Relaxed structures: amorphous Co68P17B15

A learned potential made each cell by melting and quenching, and DFT then relaxed it at 0 K.

A cell of the glass, with its volume free (15 B, 68 Co and 17 P atoms), relaxed in r2SCAN:
100
Lattice="10.0103 0 0 0 10.0103 0 0 0 10.0103" pbc="T T T"
Co 2.057 3.765 0.009
Co 1.304 7.373 0.064
Co 3.359 1.636 0.25
Co 8.381 3.643 0.192
P 9.82 0.816 0.517
Co 6.188 4.487 0.731
B 9.395 7.247 0.827
Co 5.403 8.618 0.784
Co 0.281 5.378 0.979
B 2.202 5.664 0.954
P 7.283 1.993 1.104
Co 3.625 7.037 1.204
Co 2.696 9.177 1.166
B 4.456 0.288 1.263
Co 7.968 5.87 1.324
Co 0.218 2.841 1.479
Co 3.928 4.692 1.511
Co 7.849 8.418 1.64
Co 5.221 2.5 1.848
Co 0.258 8.926 1.844
P 2.348 2.555 1.994
Co 5.835 6.643 2.126
Co 6.106 0.279 2.389
Co 8.665 0.933 2.547
Co 7.67 3.57 2.667
Co 1.787 4.523 2.66
Co 1.744 7.105 2.664
Co 3.518 0.925 2.757
P 9.498 4.753 2.847
Co 1.087 0.818 3.003
P 5.602 4.522 3.057
Co 9.369 7.005 3.139
Co 4.254 8.519 3.081
B 2.186 9.136 3.092
P 6.704 8.382 3.44
B 8.963 9.15 3.487
Co 3.76 3.335 3.716
Co 3.8 6.047 3.657
Co 7.352 5.87 3.826
Co 0.067 2.912 3.92
P 4.943 1.126 4.321
P 8.049 2.195 4.349
B 2.564 4.773 4.468
Co 0.705 8.532 4.531
Co 7.024 0.301 4.616
Co 6.051 3.011 4.656
Co 0.598 5.299 4.713
Co 2.857 9.915 4.846
P 1.623 1.697 4.887
Co 5.741 7.188 4.945
Co 9.421 0.624 5.084
B 8.891 6.214 5.147
P 3.601 7.766 5.073
Co 8.253 4.209 5.229
Co 8.216 8.114 5.194
Co 4.492 4.729 5.708
Co 2.186 3.506 5.876
Co 4.995 9.468 6.023
Co 4.042 1.984 6.131
Co 2.522 6.01 6.144
Co 9.969 2.887 6.355
B 9.563 5.04 6.463
Co 7.582 2.098 6.57
P 6.468 4.08 6.584
Co 0.191 6.915 6.616
B 6.456 8.027 6.649
Co 2.232 8.471 6.65
Co 7.511 6.117 6.731
Co 1.405 0.975 6.858
Co 9.9 9.252 6.953
Co 7.472 9.781 6.951
Co 4.543 7.048 7.053
B 9.294 1.183 7.321
P 5.75 1.122 7.547
P 8.384 7.885 7.628
Co 3.576 0.375 7.84
Co 3.529 3.953 7.773
Co 1.089 4.75 7.78
Co 8.603 3.985 7.863
B 1.749 6.741 7.992
P 2.392 2.194 8.336
Co 5.585 5.234 8.295
B 0.994 8.287 8.32
Co 5.565 8.952 8.341
Co 6.385 3.013 8.588
Co 0.28 2.287 8.838
Co 9.265 6.129 8.932
Co 3.147 8.206 8.852
Co 8.121 1.246 9.03
Co 3.112 5.779 9.081
B 7.432 5.11 9.233
P 4.909 6.995 9.347
Co 7.088 7.117 9.35
Co 1.481 10.003 9.272
B 0.121 4.183 9.439
Co 9.273 8.786 9.487
P 4.507 3.466 9.728
B 3.995 9.804 9.666
P 7.208 9.393 9.763
Co 5.749 0.969 9.865

A cell of the glass, with its volume free (15 B, 68 Co and 17 P atoms), relaxed in r2SCAN:
100
Lattice="10.0127 0 0 0 10.0127 0 0 0 10.0127" pbc="T T T"
Co 9.219 6.925 0.008
Co 6.56 5.303 0.108
B 3.244 1.806 0.218
B 1.454 1.748 0.326
Co 0.118 3.266 0.262
B 8.064 3.744 0.304
P 4.374 8.579 0.283
P 0.469 8.637 0.429
Co 9.734 0.719 0.49
Co 6.423 2.668 0.567
P 6.758 7.404 0.553
Co 1.149 5.574 0.929
B 3.137 5.78 1.115
Co 8.161 8.941 1.141
Co 2.431 7.66 1.236
Co 2.428 3.428 1.329
Co 4.666 4.535 1.404
Co 8.811 5.107 1.617
B 2.496 1.152 1.744
Co 4.865 7.009 1.664
Co 6.46 0.601 1.944
Co 4.31 2.117 1.998
Co 8.416 2.448 2.07
P 6.805 4.485 2.123
Co 3.933 9.681 2.105
Co 9.757 7.436 2.236
Co 1.337 9.462 2.343
P 0.526 4.015 2.364
Co 0.752 1.871 2.515
Co 7.231 6.778 2.629
P 9.106 0.357 2.684
B 3.726 3.835 3.031
Co 2.938 5.854 3.065
B 1.538 7.381 3.053
Co 6.264 2.787 3.284
P 5.046 0.957 3.701
Co 5.22 5.048 3.714
Co 0.514 5.682 3.748
Co 2.734 1.113 3.822
P 4.622 7.073 3.845
Co 8.195 8.705 3.758
Co 5.688 8.922 3.819
Co 1.978 3.593 3.984
Co 2.886 8.529 3.989
Co 7.575 4.746 4.234
P 8.369 2.728 4.27
Co 7.346 0.829 4.357
Co 0.555 0.287 4.53
B 0.599 2.247 4.537
P 8.695 6.628 4.485
Co 0.409 8.014 4.635
Co 4.277 2.833 4.715
B 1.979 6.794 4.731
Co 6.5 6.901 5.127
Co 9.818 4.039 5.286
B 6.958 9.136 5.391
Co 3.454 5.651 5.56
P 3.133 0.03 5.831
P 5.81 4.72 5.777
Co 4.358 8.023 5.848
Co 5.332 0.528 5.906
Co 6.691 2.687 5.868
Co 9.335 1.715 6.136
Co 1.919 1.914 6.071
P 2.008 4.082 6.084
Co 0.853 6.062 6.319
Co 8.501 8.082 6.298
Co 2.046 8.243 6.422
Co 8.153 5.608 6.507
P 0.084 9.62 6.616
Co 4.258 3.467 7.016
P 8.421 3.532 7.033
Co 7.542 0.401 7.084
Co 6.202 8.39 7.051
B 3.255 6.884 7.348
Co 5.169 6.1 7.429
Co 0.496 3.542 7.593
B 5.252 0.004 7.865
Co 3.5 1.049 7.865
Co 2.523 5.135 7.879
P 9.493 6.842 7.856
B 2.012 9.562 7.901
Co 6.534 4.17 8.026
Co 5.958 1.877 8.126
Co 3.852 8.586 8.235
Co 0.706 1.114 8.26
Co 7.314 6.853 8.416
Co 9.002 8.992 8.633
Co 1.497 7.536 8.732
Co 2.284 2.89 8.83
Co 8.385 2.346 8.85
Co 8.859 4.863 8.885
B 0.973 4.754 9.137
Co 6.387 9.064 9.243
Co 4.479 3.36 9.392
Co 3.946 6.373 9.435
B 2.71 4.757 9.801
P 7.512 0.727 9.942
Co 2.346 9.899 9.935
Co 4.882 0.793 9.975

A cell of the glass, with its volume free (15 B, 68 Co and 17 P atoms), relaxed in r2SCAN:
100
Lattice="10.037 0 0 0 10.037 0 0 0 10.037" pbc="T T T"
Co 0.603 2.593 0.045
Co 6.176 4.915 0.006
Co 0.015 5.151 0.074
Co 4.519 8.657 0.132
P 3.864 0.711 0.153
B 1.522 0.715 0.41
B 6.22 2.967 0.44
P 6.151 7.336 0.412
Co 1.488 7.02 0.844
Co 0.417 9.072 0.879
Co 9.051 0.974 0.998
Co 4.118 6.227 1.029
B 7.398 1.976 1.213
Co 2.649 2.215 1.342
P 8.336 5.134 1.363
Co 5.444 1.436 1.489
Co 4.456 3.831 1.48
B 1.251 3.901 1.45
Co 2.709 9.341 1.553
B 2.39 5.362 1.664
Co 9.084 7.21 1.736
Co 6.944 8.998 1.857
Co 9.383 3.186 2.144
Co 6.898 3.746 2.242
Co 6.641 6.365 2.194
Co 0.945 0.978 2.51
Co 0.665 5.438 2.699
Co 4.82 8.155 2.929
P 0.973 8.617 2.873
Co 7.594 1.328 2.979
Co 2.547 7.2 2.964
Co 3.728 0.636 3.195
Co 9.032 9.408 3.193
P 5.382 5.026 3.275
P 5.786 0.271 3.425
Co 3.21 4.964 3.367
P 3.38 2.752 3.458
Co 1.309 3.277 3.476
P 7.815 7.56 3.578
Co 8.409 5.316 3.675
Co 5.493 2.528 3.845
P 8.077 3.171 4.139
Co 10.019 7.162 4.236
Co 9.644 1.641 4.346
P 3.148 8.941 4.355
B 1.743 5.998 4.515
Co 6.229 6.598 4.759
Co 6.917 9.126 4.772
Co 2.294 1.477 5.004
Co 0.919 9.363 5
Co 3.567 6.767 5.136
Co 4.775 4.573 5.27
Co 0.081 5.051 5.407
P 8.873 9.981 5.413
Co 4.701 0.679 5.542
Co 7.269 1.519 5.486
Co 2.384 4.309 5.508
B 8.43 6.306 5.529
P 0.699 2.981 5.67
Co 7.493 4.462 5.925
P 5.681 2.84 6.098
Co 9.228 8.018 6.399
B 5.1 6.127 6.495
Co 5.283 8.201 6.471
Co 2.922 8.972 6.489
Co 1.458 6.761 6.61
Co 0.603 1.192 6.8
B 2.869 0.924 6.876
Co 3.682 2.725 6.854
P 6.276 0.139 6.983
Co 7.115 6.651 7.09
B 3.586 7.129 7.084
P 0.942 9.044 7.305
Co 8.322 0.169 7.525
Co 3.198 5.18 7.494
Co 9.378 5.726 7.535
Co 5.532 4.435 7.631
Co 7.154 2.509 7.78
Co 1.027 3.7 7.821
Co 4.413 0.307 8.066
B 8.32 8.041 8.098
B 4.065 8.403 8.209
P 9.272 2.11 8.347
P 7.568 4.686 8.289
B 3.115 3.477 8.548
B 1.202 5.713 8.469
Co 5.041 6.627 8.592
Co 6.433 8.671 8.604
Co 2.361 1.664 8.695
Co 0.222 7.628 8.84
Co 0.215 0.275 8.987
Co 2.752 6.938 8.998
Co 2.34 9.226 9.121
Co 4.743 2.562 9.289
B 4.283 4.766 9.323
Co 8.023 6.599 9.511
Co 6.878 0.952 9.575
Co 8.188 3.307 9.945
Co 2.34 4.621 9.889
Co 8.37 9.006 9.909

A cell of the glass, with its volume free (15 B, 68 Co and 17 P atoms), relaxed in r2SCAN:
100
Lattice="9.9999 0 0 0 9.9999 0 0 0 9.9999" pbc="T T T"
Co 6.369 0.933 0.162
P 4.246 5.107 0.343
B 0.561 7.835 0.371
Co 2.598 8.247 0.399
P 0.026 2.189 0.456
Co 7.898 3.022 0.468
B 6.68 4.775 0.659
Co 0.769 0.011 0.786
Co 7.547 6.989 0.847
P 2.862 0.533 0.851
P 6.981 9.061 1.139
B 9.482 6.284 1.228
Co 0.205 4.221 1.33
Co 8.53 0.741 1.351
Co 5.228 6.606 1.467
Co 4.664 9.237 1.452
B 6.346 2.392 1.568
Co 2.043 2.497 1.552
B 2.151 4.664 1.639
Co 4.462 1.784 1.811
Co 9.35 8.371 1.81
Co 8.019 4.864 2.056
Co 5.596 4.166 2.296
Co 1.295 6.508 2.265
P 3.331 7.519 2.256
Co 6.52 0.646 2.68
Co 0.117 1.92 2.786
Co 2.278 9.474 2.819
B 0.257 9.907 2.784
P 3.549 3.441 2.878
Co 7.637 2.724 3.089
Co 3.595 5.527 3.103
Co 7.293 8.332 3.137
B 9.319 3.824 3.208
P 6.497 6.061 3.177
Co 8.858 6.626 3.277
P 4.557 0.203 3.38
Co 1.274 4.03 3.659
Co 4.97 7.864 3.67
Co 2.931 1.664 3.894
Co 8.613 0.238 3.972
Co 0.268 8.363 4.084
Co 5.349 2.365 4.197
P 0.731 6.023 4.327
Co 2.515 7.374 4.337
B 7.171 1.511 4.633
Co 8.065 4.775 4.594
Co 0.981 0.572 4.742
Co 9.232 2.503 4.935
Co 6.331 9.574 4.934
Co 5.67 4.818 5.029
Co 3.426 3.874 5.126
Co 6.878 6.987 5.099
B 8.312 8.592 5.13
Co 3.587 9.568 5.107
P 1.555 2.626 5.347
P 3.846 6.008 5.519
B 5.054 8.118 5.643
B 1.76 8.872 5.576
Co 9.212 6.761 5.737
B 5.912 1.333 5.937
Co 7.037 3.096 6.011
Co 3.96 1.755 6.221
Co 1.79 5.664 6.205
Co 7.948 0.797 6.383
Co 9.779 4.272 6.383
Co 9.909 9.139 6.443
B 1.041 7.494 6.53
Co 3.101 7.764 6.673
Co 0.367 1.698 6.98
Co 7.533 5.344 7.02
Co 5.351 6.711 7.011
Co 7.424 8.295 6.996
B 8.666 2.658 7.102
Co 5.049 9.518 7.092
Co 2.363 0.123 7.163
Co 2.223 3.38 7.276
Co 4.911 4.244 7.302
Co 5.891 1.844 7.878
Co 9.869 6.197 7.877
B 1.514 4.986 8.163
P 6.98 9.991 8.225
P 0.371 0.095 8.442
P 3.8 2.386 8.425
P 7.113 3.62 8.397
Co 1.205 8.12 8.437
Co 3.256 6.084 8.549
P 7.773 6.968 8.611
P 3.852 8.219 8.605
Co 0.088 3.595 8.7
Co 8.541 1.438 8.755
Co 5.977 5.704 9.103
Co 4.187 0.347 9.193
Co 1.818 1.668 9.158
Co 5.987 8.329 9.264
Co 8.749 8.9 9.421
Co 8.51 5.186 9.616
Co 2.582 3.963 9.69
Co 5.399 3.307 9.863
Co 1.115 5.955 9.893
